Relaxed structures from a DFT study of Ru on Ir's site at the 1/2⟨110⟩ edge dislocation in Ir (Fm-3m)

They can include metastable forms and reference structures, such as a clean host or a free molecule. Learned potentials proposed many of the starting structures, and made any amorphous part.

The defect in the dipole's cell (Ir743Ru), relaxed in PBEsol with the first 502 atoms held:
744
Lattice="42.242 0 0 0.0701 26.5451 2.3458 0 0 9.383" pbc="T T T"
Ir 19.674 1.133 0.743
Ir 16.853 1.278 0.72
Ir 14.026 1.4 0.69
Ir 28.224 7.383 0.734
Ir 30.926 7.353 0.733
Ir 33.63 7.372 0.733
Ir 36.332 7.435 0.734
Ir 25.526 7.457 0.736
Ir 39.026 7.532 0.736
Ir 22.84 7.565 0.741
Ir 41.702 7.654 0.747
Ir 30.897 0.72 0.81
Ir 33.708 0.748 0.805
Ir 28.086 0.762 0.802
Ir 36.507 0.834 0.788
Ir 25.286 0.861 0.784
Ir 22.484 0.992 0.763
Ir 39.303 0.955 0.769
Ir 42.103 1.085 0.75
Ir 20.177 7.7 0.76
Ir 2.107 7.796 0.775
Ir 17.555 7.863 0.803
Ir 4.707 7.96 0.83
Ir 7.276 8.044 0.896
Ir 9.841 8.022 0.949
Ir 12.414 8.031 0.931
Ir 14.977 8.009 0.867
Ir 6.8 3.602 1.431
Ir 9.733 3.622 1.377
Ir 12.665 3.618 1.392
Ir 26.747 3.003 1.547
Ir 23.969 3.109 1.533
Ir 37.836 3.08 1.538
Ir 21.181 3.238 1.515
Ir 40.616 3.198 1.523
Ir 1.162 3.329 1.503
Ir 18.383 3.382 1.49
Ir 3.962 3.468 1.474
Ir 15.565 3.534 1.456
Ir 26.924 9.634 1.507
Ir 29.598 9.582 1.502
Ir 32.273 9.576 1.502
Ir 34.949 9.616 1.505
Ir 24.257 9.728 1.515
Ir 37.622 9.698 1.511
Ir 40.283 9.813 1.522
Ir 0.686 9.95 1.541
Ir 21.604 9.854 1.529
Ir 32.251 16.246 1.454
Ir 27.051 16.293 1.478
Ir 29.657 16.252 1.456
Ir 34.857 16.272 1.474
Ir 24.436 16.409 1.514
Ir 37.472 16.372 1.509
Ir 21.813 16.566 1.547
Ir 29.52 2.937 1.554
Ir 32.292 2.931 1.555
Ir 35.063 2.984 1.55
Ir 18.97 10.005 1.554
Ir 13.737 10.248 1.623
Ir 16.351 10.158 1.589
Ir 19.172 16.71 1.567
Ir 8.284 5.759 2.011
Ir 11.192 5.761 1.983
Ir 14.15 5.728 2.069
Ir 30.959 18.503 2.138
Ir 17.116 5.632 2.23
Ir 5.264 5.703 2.182
Ir 25.824 18.547 2.247
Ir 28.391 18.484 2.179
Ir 33.528 18.474 2.174
Ir 36.094 18.517 2.24
Ir 30.916 5.138 2.314
Ir 25.435 5.249 2.306
Ir 28.178 5.171 2.312
Ir 33.652 5.159 2.313
Ir 36.393 5.227 2.308
Ir 39.138 5.327 2.3
Ir 22.684 5.359 2.296
Ir 41.892 5.447 2.288
Ir 19.923 5.49 2.277
Ir 2.424 5.579 2.26
Ir 28.289 11.823 2.272
Ir 30.942 11.795 2.265
Ir 33.597 11.81 2.27
Ir 25.635 11.898 2.285
Ir 36.253 11.873 2.282
Ir 22.99 12.017 2.301
Ir 38.904 11.98 2.296
Ir 20.355 12.164 2.323
Ir 23.235 18.714 2.306
Ir 20.597 18.867 2.339
Ir 21.048 25.434 2.341
Ir 18.241 25.573 2.321
Ir 17.726 12.317 2.352
Ir 29.523 25.076 2.418
Ir 32.396 25.071 2.42
Ir 35.229 25.132 2.395
Ir 26.69 25.154 2.39
Ir 23.864 25.29 2.364
Ir 38.052 25.254 2.368
Ir 29.635 14.025 3.025
Ir 32.262 14.019 3.023
Ir 27.004 14.073 3.048
Ir 34.894 14.053 3.044
Ir 26.686 0.806 3.139
Ir 35.109 0.785 3.143
Ir 23.885 0.924 3.119
Ir 37.904 0.892 3.124
Ir 40.702 1.019 3.105
Ir 21.08 1.062 3.099
Ir 18.266 1.205 3.077
Ir 15.44 1.345 3.052
Ir 26.874 7.415 3.08
Ir 29.575 7.362 3.079
Ir 32.278 7.357 3.079
Ir 34.981 7.399 3.079
Ir 24.181 7.507 3.083
Ir 37.68 7.48 3.08
Ir 21.505 7.63 3.094
Ir 40.367 7.59 3.086
Ir 0.788 7.722 3.104
Ir 18.86 7.777 3.123
Ir 3.413 7.877 3.145
Ir 37.529 14.145 3.074
Ir 24.372 14.179 3.08
Ir 21.742 14.33 3.109
Ir 19.109 14.479 3.132
Ir 19.435 21.139 3.143
Ir 29.49 0.733 3.153
Ir 32.305 0.725 3.155
Ir 16.264 7.949 3.179
Ir 5.994 8.019 3.209
Ir 13.695 8.034 3.247
Ir 36.879 20.834 3.233
Ir 25.017 20.865 3.222
Ir 22.2 21.005 3.166
Ir 8.557 8.041 3.273
Ir 11.129 8.018 3.297
Ir 28.017 20.781 3.396
Ir 33.872 20.767 3.407
Ir 30.95 20.757 3.455
Ir 8.262 3.624 3.741
Ir 11.193 3.619 3.722
Ir 19.783 3.308 3.849
Ir 2.56 3.398 3.836
Ir 5.374 3.54 3.803
Ir 16.979 3.456 3.82
Ir 14.134 3.597 3.773
Ir 28.261 9.602 3.85
Ir 30.936 9.573 3.847
Ir 33.611 9.59 3.849
Ir 30.954 16.247 3.798
Ir 25.744 16.341 3.842
Ir 28.356 16.264 3.81
Ir 33.552 16.252 3.807
Ir 36.164 16.313 3.837
Ir 30.906 2.926 3.9
Ir 28.134 2.964 3.897
Ir 33.677 2.951 3.899
Ir 36.449 3.028 3.89
Ir 25.36 3.052 3.886
Ir 39.225 3.137 3.877
Ir 22.576 3.172 3.871
Ir 42.009 3.262 3.859
Ir 25.59 9.676 3.856
Ir 36.286 9.652 3.853
Ir 22.928 9.787 3.867
Ir 38.954 9.752 3.861
Ir 20.285 9.927 3.886
Ir 41.608 9.879 3.876
Ir 17.659 10.085 3.916
Ir 38.783 16.446 3.872
Ir 23.126 16.487 3.878
Ir 20.495 16.641 3.904
Ir 17.845 16.773 3.92
Ir 20.944 23.258 3.926
Ir 18.154 23.39 3.906
Ir 15.043 10.213 3.953
Ir 35.338 22.936 3.996
Ir 26.57 22.961 3.989
Ir 23.743 23.113 3.952
Ir 38.165 23.075 3.957
Ir 29.488 22.9 4.053
Ir 32.415 22.896 4.056
Ir 9.744 5.763 4.33
Ir 6.777 5.737 4.43
Ir 12.648 5.752 4.35
Ir 15.676 5.691 4.517
Ir 29.673 18.494 4.498
Ir 32.246 18.492 4.493
Ir 24.061 5.301 4.647
Ir 37.765 5.274 4.65
Ir 21.305 5.423 4.634
Ir 40.514 5.385 4.641
Ir 1.031 5.513 4.623
Ir 3.833 5.646 4.58
Ir 18.526 5.561 4.604
Ir 29.616 11.803 4.613
Ir 32.269 11.797 4.612
Ir 34.925 11.836 4.621
Ir 26.962 11.855 4.624
Ir 37.58 11.921 4.634
Ir 24.311 11.953 4.638
Ir 27.109 18.498 4.558
Ir 34.81 18.48 4.551
Ir 24.535 18.626 4.624
Ir 37.382 18.587 4.618
Ir 29.547 5.148 4.66
Ir 32.284 5.142 4.66
Ir 26.807 5.205 4.655
Ir 35.022 5.188 4.657
Ir 40.225 12.045 4.651
Ir 21.671 12.089 4.657
Ir 19.04 12.241 4.683
Ir 16.41 12.382 4.713
Ir 21.922 18.794 4.672
Ir 19.265 18.933 4.693
Ir 25.277 25.217 4.721
Ir 36.641 25.188 4.726
Ir 39.46 25.323 4.703
Ir 22.454 25.363 4.698
Ir 19.644 25.504 4.677
Ir 16.84 25.638 4.656
Ir 28.104 25.104 4.752
Ir 30.959 25.069 4.769
Ir 33.817 25.09 4.755
Ir 19.675 1.132 5.434
Ir 42.103 1.085 5.442
Ir 16.853 1.279 5.411
Ir 14.027 1.4 5.381
Ir 28.224 7.383 5.425
Ir 30.926 7.353 5.424
Ir 33.63 7.372 5.425
Ir 36.332 7.435 5.425
Ir 25.526 7.457 5.427
Ir 39.026 7.532 5.428
Ir 22.84 7.565 5.433
Ir 41.702 7.653 5.439
Ir 28.32 14.043 5.38
Ir 30.949 14.017 5.367
Ir 33.577 14.03 5.377
Ir 25.687 14.118 5.41
Ir 36.212 14.091 5.404
Ir 38.845 14.211 5.434
Ir 23.057 14.252 5.441
Ir 30.897 0.719 5.501
Ir 33.708 0.748 5.496
Ir 28.086 0.762 5.494
Ir 36.507 0.834 5.479
Ir 25.286 0.861 5.475
Ir 22.484 0.992 5.455
Ir 39.303 0.955 5.46
Ir 20.177 7.7 5.451
Ir 2.107 7.796 5.467
Ir 17.555 7.863 5.494
Ir 4.706 7.96 5.521
Ir 20.427 14.406 5.467
Ir 17.789 14.546 5.487
Ir 23.603 20.935 5.532
Ir 38.296 20.897 5.538
Ir 20.814 21.075 5.497
Ir 18.057 21.2 5.483
Ir 7.276 8.044 5.588
Ir 9.841 8.022 5.641
Ir 12.414 8.031 5.622
Ir 14.977 8.009 5.559
Ir 26.485 20.814 5.643
Ir 35.393 20.793 5.664
Ir 29.5 20.763 5.789
Ir 32.4 20.757 5.793
Ir 15.564 3.534 6.148
Ir 6.8 3.602 6.122
Ir 9.733 3.622 6.068
Ir 12.665 3.618 6.084
Ir 32.252 16.246 6.146
Ir 29.657 16.252 6.147
Ir 29.52 2.937 6.245
Ir 32.292 2.931 6.246
Ir 26.747 3.003 6.238
Ir 35.063 2.984 6.241
Ir 23.969 3.109 6.225
Ir 37.836 3.08 6.229
Ir 21.181 3.238 6.207
Ir 40.616 3.198 6.214
Ir 1.162 3.329 6.194
Ir 18.384 3.381 6.181
Ir 3.962 3.468 6.166
Ir 26.924 9.634 6.198
Ir 29.598 9.582 6.194
Ir 32.273 9.576 6.193
Ir 34.949 9.616 6.197
Ir 24.257 9.728 6.206
Ir 37.622 9.698 6.203
Ir 40.283 9.813 6.213
Ir 0.686 9.95 6.232
Ir 21.604 9.854 6.221
Ir 18.97 10.005 6.245
Ir 27.051 16.293 6.17
Ir 34.857 16.272 6.165
Ir 24.436 16.409 6.206
Ir 37.472 16.372 6.201
Ir 21.813 16.566 6.238
Ir 13.737 10.248 6.314
Ir 16.351 10.158 6.28
Ir 19.172 16.71 6.259
Ir 25.15 23.037 6.315
Ir 36.757 23.004 6.319
Ir 22.343 23.187 6.283
Ir 19.548 23.326 6.261
Ir 28.011 22.911 6.367
Ir 30.954 22.9 6.408
Ir 33.889 22.899 6.375
Ir 8.284 5.759 6.702
Ir 11.192 5.761 6.675
Ir 14.15 5.728 6.76
Ir 30.959 18.503 6.829
Ir 17.116 5.632 6.922
Ir 5.264 5.703 6.873
Ir 25.824 18.547 6.938
Ir 28.391 18.484 6.871
Ir 33.528 18.475 6.865
Ir 36.094 18.518 6.931
Ir 30.916 5.138 7.006
Ir 25.435 5.249 6.998
Ir 28.178 5.17 7.004
Ir 33.652 5.159 7.005
Ir 36.393 5.227 7
Ir 39.138 5.327 6.992
Ir 22.684 5.359 6.987
Ir 41.892 5.447 6.98
Ir 19.923 5.49 6.968
Ir 2.424 5.579 6.952
Ir 28.289 11.823 6.963
Ir 30.942 11.795 6.957
Ir 33.597 11.81 6.962
Ir 25.635 11.898 6.976
Ir 36.253 11.873 6.973
Ir 22.99 12.017 6.993
Ir 38.904 11.98 6.988
Ir 20.355 12.164 7.015
Ir 17.726 12.317 7.043
Ir 23.235 18.714 6.997
Ir 20.597 18.867 7.031
Ir 21.048 25.434 7.033
Ir 18.241 25.573 7.013
Ir 29.523 25.076 7.109
Ir 32.396 25.071 7.111
Ir 35.229 25.132 7.087
Ir 26.691 25.154 7.082
Ir 23.864 25.29 7.055
Ir 38.052 25.254 7.06
Ir 15.44 1.345 7.743
Ir 29.635 14.025 7.717
Ir 32.262 14.019 7.715
Ir 27.004 14.073 7.74
Ir 34.894 14.053 7.735
Ir 29.49 0.733 7.845
Ir 32.305 0.726 7.846
Ir 26.686 0.806 7.831
Ir 35.109 0.785 7.834
Ir 23.885 0.924 7.811
Ir 37.904 0.892 7.816
Ir 40.702 1.019 7.797
Ir 21.08 1.062 7.791
Ir 18.266 1.205 7.769
Ir 26.874 7.415 7.772
Ir 29.575 7.362 7.77
Ir 32.278 7.357 7.77
Ir 34.981 7.399 7.771
Ir 24.181 7.507 7.775
Ir 37.68 7.48 7.772
Ir 21.505 7.63 7.786
Ir 40.367 7.59 7.777
Ir 0.788 7.722 7.796
Ir 18.86 7.777 7.815
Ir 3.413 7.877 7.837
Ir 37.529 14.145 7.766
Ir 24.372 14.179 7.771
Ir 21.742 14.33 7.801
Ir 19.109 14.479 7.824
Ir 19.435 21.139 7.835
Ir 16.264 7.949 7.87
Ir 5.994 8.019 7.9
Ir 13.695 8.034 7.938
Ir 36.879 20.834 7.925
Ir 25.017 20.865 7.913
Ir 22.2 21.005 7.857
Ir 8.558 8.041 7.964
Ir 11.129 8.018 7.988
Ir 28.017 20.781 8.088
Ir 30.95 20.757 8.147
Ir 33.872 20.767 8.099
Ir 8.262 3.625 8.433
Ir 11.194 3.619 8.413
Ir 19.783 3.308 8.541
Ir 2.56 3.398 8.527
Ir 5.374 3.54 8.494
Ir 16.979 3.456 8.511
Ir 14.134 3.597 8.465
Ir 28.261 9.602 8.542
Ir 30.935 9.573 8.539
Ir 33.611 9.59 8.54
Ir 25.59 9.676 8.547
Ir 36.286 9.652 8.545
Ir 30.954 16.247 8.49
Ir 25.744 16.341 8.533
Ir 28.356 16.264 8.501
Ir 33.552 16.252 8.499
Ir 36.164 16.312 8.528
Ir 30.906 2.926 8.592
Ir 28.134 2.964 8.589
Ir 33.677 2.951 8.591
Ir 36.449 3.028 8.582
Ir 25.359 3.052 8.578
Ir 39.225 3.137 8.568
Ir 22.576 3.172 8.562
Ir 42.009 3.262 8.551
Ir 22.928 9.787 8.558
Ir 38.954 9.752 8.553
Ir 20.285 9.927 8.577
Ir 41.608 9.879 8.567
Ir 17.659 10.085 8.608
Ir 15.043 10.213 8.644
Ir 38.783 16.446 8.564
Ir 23.126 16.487 8.569
Ir 20.495 16.641 8.596
Ir 17.845 16.773 8.612
Ir 23.743 23.113 8.644
Ir 38.165 23.075 8.649
Ir 20.944 23.258 8.617
Ir 18.154 23.39 8.598
Ir 29.487 22.9 8.744
Ir 32.415 22.896 8.747
Ir 35.338 22.936 8.687
Ir 26.57 22.961 8.68
Ir 9.744 5.764 9.022
Ir 12.648 5.752 9.041
Ir 6.776 5.737 9.122
Ir 15.676 5.691 9.209
Ir 27.109 18.498 9.25
Ir 29.673 18.494 9.189
Ir 32.246 18.492 9.185
Ir 34.81 18.48 9.243
Ir 26.807 5.205 9.347
Ir 35.022 5.188 9.348
Ir 24.061 5.301 9.339
Ir 37.765 5.274 9.342
Ir 21.305 5.423 9.326
Ir 40.515 5.385 9.332
Ir 1.031 5.513 9.315
Ir 3.833 5.646 9.271
Ir 18.526 5.561 9.295
Ir 29.616 11.803 9.304
Ir 32.269 11.797 9.303
Ir 34.925 11.836 9.313
Ir 26.962 11.855 9.315
Ir 37.58 11.921 9.326
Ir 24.311 11.953 9.33
Ir 40.225 12.045 9.342
Ir 21.671 12.089 9.349
Ir 24.535 18.626 9.316
Ir 37.382 18.586 9.31
Ir 16.84 25.638 9.348
Ir 29.547 5.148 9.351
Ir 32.284 5.142 9.352
Ir 19.04 12.241 9.374
Ir 16.41 12.382 9.404
Ir 21.922 18.794 9.363
Ir 19.265 18.933 9.385
Ir 28.104 25.105 9.444
Ir 33.817 25.09 9.447
Ir 25.277 25.217 9.413
Ir 36.641 25.188 9.417
Ir 39.46 25.323 9.395
Ir 22.454 25.363 9.389
Ir 19.644 25.504 9.369
Ir 30.959 25.069 9.461
Ir 28.32 14.043 10.071
Ir 30.949 14.017 10.059
Ir 33.577 14.03 10.068
Ir 25.687 14.118 10.101
Ir 36.212 14.091 10.096
Ir 38.845 14.211 10.126
Ir 23.057 14.252 10.132
Ir 20.427 14.406 10.159
Ir 17.789 14.546 10.179
Ir 23.603 20.935 10.224
Ir 38.296 20.897 10.23
Ir 20.814 21.075 10.189
Ir 18.057 21.2 10.175
Ir 26.485 20.814 10.335
Ir 35.392 20.793 10.356
Ir 29.5 20.763 10.481
Ir 32.401 20.757 10.484
Ir 25.15 23.037 11.006
Ir 36.757 23.004 11.011
Ir 22.343 23.187 10.975
Ir 19.548 23.326 10.952
Ir 28.011 22.911 11.059
Ir 30.954 22.9 11.099
Ir 33.889 22.899 11.067
Ir 2.669 1.22 0.73
Ir 5.489 1.352 0.707
Ir 8.314 1.439 0.678
Ir 11.18 1.449 0.668
Ir 40.096 16.521 1.542
Ir 3.313 10.1 1.57
Ir 5.931 10.223 1.606
Ir 8.541 10.271 1.632
Ir 11.136 10.271 1.638
Ir 0.493 16.664 1.564
Ir 3.151 16.788 1.577
Ir 16.513 16.827 1.579
Ir 5.824 16.891 1.587
Ir 8.489 16.946 1.591
Ir 11.167 16.946 1.589
Ir 13.843 16.909 1.586
Ir 41.545 12.115 2.315
Ir 1.937 12.261 2.339
Ir 38.681 18.671 2.3
Ir 41.313 18.822 2.337
Ir 40.864 25.39 2.347
Ir 1.424 25.522 2.328
Ir 4.222 25.648 2.309
Ir 7.017 25.747 2.291
Ir 15.44 25.696 2.3
Ir 9.823 25.798 2.281
Ir 12.637 25.778 2.285
Ir 4.57 12.395 2.368
Ir 15.094 12.433 2.383
Ir 7.204 12.478 2.398
Ir 9.834 12.503 2.415
Ir 12.462 12.49 2.409
Ir 1.737 18.95 2.353
Ir 17.925 18.994 2.352
Ir 4.44 19.056 2.357
Ru 7.128 19.13 2.358
Ir 15.234 19.091 2.356
Ir 9.819 19.166 2.358
Ir 12.536 19.152 2.358
Ir 6.901 1.404 3.037
Ir 12.609 1.435 3.022
Ir 9.741 1.45 3.015
Ir 1.264 1.152 3.086
Ir 4.078 1.289 3.065
Ir 40.162 14.284 3.102
Ir 0.554 14.43 3.125
Ir 3.197 14.562 3.143
Ir 16.465 14.605 3.149
Ir 0.227 21.094 3.146
Ir 2.982 21.211 3.135
Ir 5.731 21.297 3.124
Ir 13.937 21.339 3.125
Ir 16.682 21.254 3.132
Ir 8.456 21.358 3.12
Ir 11.197 21.378 3.122
Ir 5.849 14.664 3.156
Ir 8.504 14.718 3.168
Ir 11.158 14.724 3.171
Ir 13.812 14.688 3.163
Ir 39.701 20.964 3.17
Ir 2.002 10.024 3.9
Ir 4.623 10.17 3.934
Ir 41.413 16.595 3.9
Ir 1.82 16.729 3.917
Ir 4.484 16.84 3.926
Ir 7.156 16.924 3.925
Ir 9.83 16.947 3.934
Ir 12.506 16.933 3.933
Ir 15.179 16.873 3.929
Ir 40.962 23.214 3.93
Ir 1.508 23.342 3.911
Ir 4.284 23.46 3.897
Ir 7.058 23.546 3.885
Ir 15.374 23.501 3.892
Ir 9.831 23.595 3.883
Ir 12.6 23.574 3.883
Ir 7.237 10.257 3.967
Ir 9.84 10.274 3.983
Ir 12.435 10.265 3.979
Ir 5.619 25.703 4.645
Ir 14.04 25.744 4.637
Ir 8.418 25.78 4.63
Ir 11.232 25.798 4.627
Ir 0.62 12.188 4.672
Ir 3.253 12.332 4.699
Ir 5.887 12.444 4.729
Ir 13.777 12.469 4.744
Ir 39.991 18.75 4.668
Ir 0.402 18.888 4.692
Ir 3.084 19.006 4.7
Ir 16.582 19.047 4.701
Ir 5.783 19.098 4.693
Ir 13.884 19.127 4.703
Ir 8.474 19.154 4.694
Ir 11.181 19.165 4.702
Ir 42.266 25.457 4.683
Ir 2.823 25.586 4.665
Ir 8.52 12.495 4.755
Ir 11.148 12.502 4.76
Ir 2.668 1.22 5.422
Ir 5.489 1.352 5.398
Ir 8.315 1.439 5.369
Ir 11.18 1.449 5.361
Ir 41.478 14.358 5.46
Ir 1.874 14.498 5.48
Ir 4.522 14.618 5.496
Ir 7.177 14.691 5.511
Ir 9.831 14.726 5.516
Ir 12.485 14.712 5.513
Ir 15.14 14.652 5.502
Ir 41.089 21.03 5.5
Ir 1.605 21.154 5.485
Ir 4.354 21.262 5.475
Ir 7.094 21.341 5.47
Ir 15.309 21.301 5.474
Ir 9.83 21.379 5.467
Ir 12.566 21.365 5.469
Ir 40.096 16.521 6.233
Ir 2.898 23.402 6.249
Ir 16.763 23.449 6.244
Ir 5.673 23.506 6.235
Ir 13.987 23.544 6.232
Ir 8.444 23.576 6.228
Ir 11.214 23.591 6.228
Ir 3.313 10.1 6.262
Ir 5.931 10.223 6.297
Ir 8.541 10.271 6.324
Ir 11.136 10.272 6.329
Ir 0.493 16.664 6.255
Ir 3.15 16.788 6.268
Ir 16.514 16.827 6.271
Ir 5.82 16.883 6.274
Ir 8.493 16.937 6.279
Ir 11.168 16.946 6.28
Ir 13.843 16.909 6.277
Ir 39.565 23.145 6.288
Ir 0.115 23.279 6.266
Ir 41.545 12.115 7.006
Ir 1.937 12.261 7.03
Ir 38.68 18.672 6.992
Ir 41.312 18.822 7.028
Ir 1.739 18.95 7.044
Ir 17.926 18.994 7.044
Ir 4.425 19.055 7.048
Ir 7.128 19.131 7.049
Ir 15.235 19.091 7.048
Ir 9.834 19.166 7.049
Ir 12.534 19.152 7.049
Ir 40.864 25.39 7.038
Ir 1.424 25.522 7.02
Ir 4.222 25.647 7.001
Ir 7.017 25.749 6.982
Ir 15.441 25.696 6.992
Ir 9.823 25.798 6.973
Ir 12.637 25.779 6.977
Ir 4.569 12.396 7.059
Ir 15.094 12.433 7.075
Ir 7.204 12.476 7.09
Ir 9.835 12.503 7.106
Ir 12.462 12.491 7.101
Ir 6.901 1.405 7.728
Ir 12.611 1.436 7.714
Ir 9.741 1.451 7.707
Ir 1.264 1.152 7.778
Ir 4.078 1.289 7.756
Ir 40.161 14.284 7.794
Ir 0.554 14.43 7.817
Ir 3.197 14.562 7.835
Ir 16.465 14.605 7.841
Ir 5.849 14.662 7.849
Ir 0.227 21.094 7.837
Ir 2.981 21.211 7.827
Ir 5.725 21.305 7.82
Ir 13.937 21.338 7.817
Ir 16.682 21.254 7.824
Ir 8.462 21.366 7.816
Ir 11.198 21.379 7.814
Ir 8.505 14.717 7.86
Ir 11.158 14.724 7.863
Ir 13.813 14.688 7.854
Ir 39.701 20.963 7.861
Ir 2.002 10.025 8.591
Ir 4.623 10.17 8.625
Ir 41.413 16.595 8.592
Ir 1.82 16.729 8.609
Ir 4.484 16.839 8.62
Ir 7.156 16.916 8.624
Ir 9.83 16.947 8.628
Ir 12.505 16.933 8.626
Ir 15.179 16.873 8.62
Ir 40.963 23.214 8.621
Ir 1.507 23.342 8.603
Ir 4.287 23.457 8.588
Ir 15.374 23.501 8.583
Ir 7.058 23.55 8.575
Ir 9.828 23.591 8.574
Ir 12.601 23.575 8.575
Ir 7.238 10.257 8.658
Ir 9.84 10.274 8.675
Ir 12.435 10.266 8.67
Ir 5.619 25.703 9.337
Ir 14.04 25.744 9.329
Ir 8.418 25.781 9.322
Ir 11.231 25.797 9.319
Ir 0.62 12.188 9.363
Ir 3.253 12.332 9.39
Ir 5.887 12.443 9.421
Ir 8.52 12.496 9.446
Ir 13.777 12.469 9.436
Ir 39.991 18.75 9.359
Ir 0.402 18.889 9.384
Ir 3.084 19.006 9.394
Ir 16.582 19.047 9.392
Ir 5.783 19.098 9.405
Ir 13.885 19.127 9.394
Ir 8.474 19.153 9.405
Ir 11.181 19.165 9.396
Ir 42.266 25.457 9.375
Ir 2.823 25.586 9.356
Ir 11.148 12.501 9.452
Ir 41.478 14.357 10.152
Ir 1.874 14.498 10.172
Ir 4.52 14.614 10.187
Ir 7.177 14.697 10.201
Ir 9.833 14.722 10.208
Ir 12.485 14.712 10.205
Ir 15.14 14.651 10.193
Ir 41.089 21.03 10.192
Ir 1.605 21.154 10.178
Ir 4.354 21.261 10.169
Ir 7.094 21.333 10.169
Ir 15.309 21.301 10.165
Ir 9.829 21.379 10.16
Ir 12.567 21.365 10.161
Ir 2.898 23.402 10.941
Ir 16.763 23.449 10.936
Ir 5.674 23.505 10.928
Ir 13.987 23.544 10.924
Ir 8.443 23.574 10.92
Ir 11.214 23.591 10.92
Ir 39.565 23.145 10.979
Ir 0.115 23.279 10.957
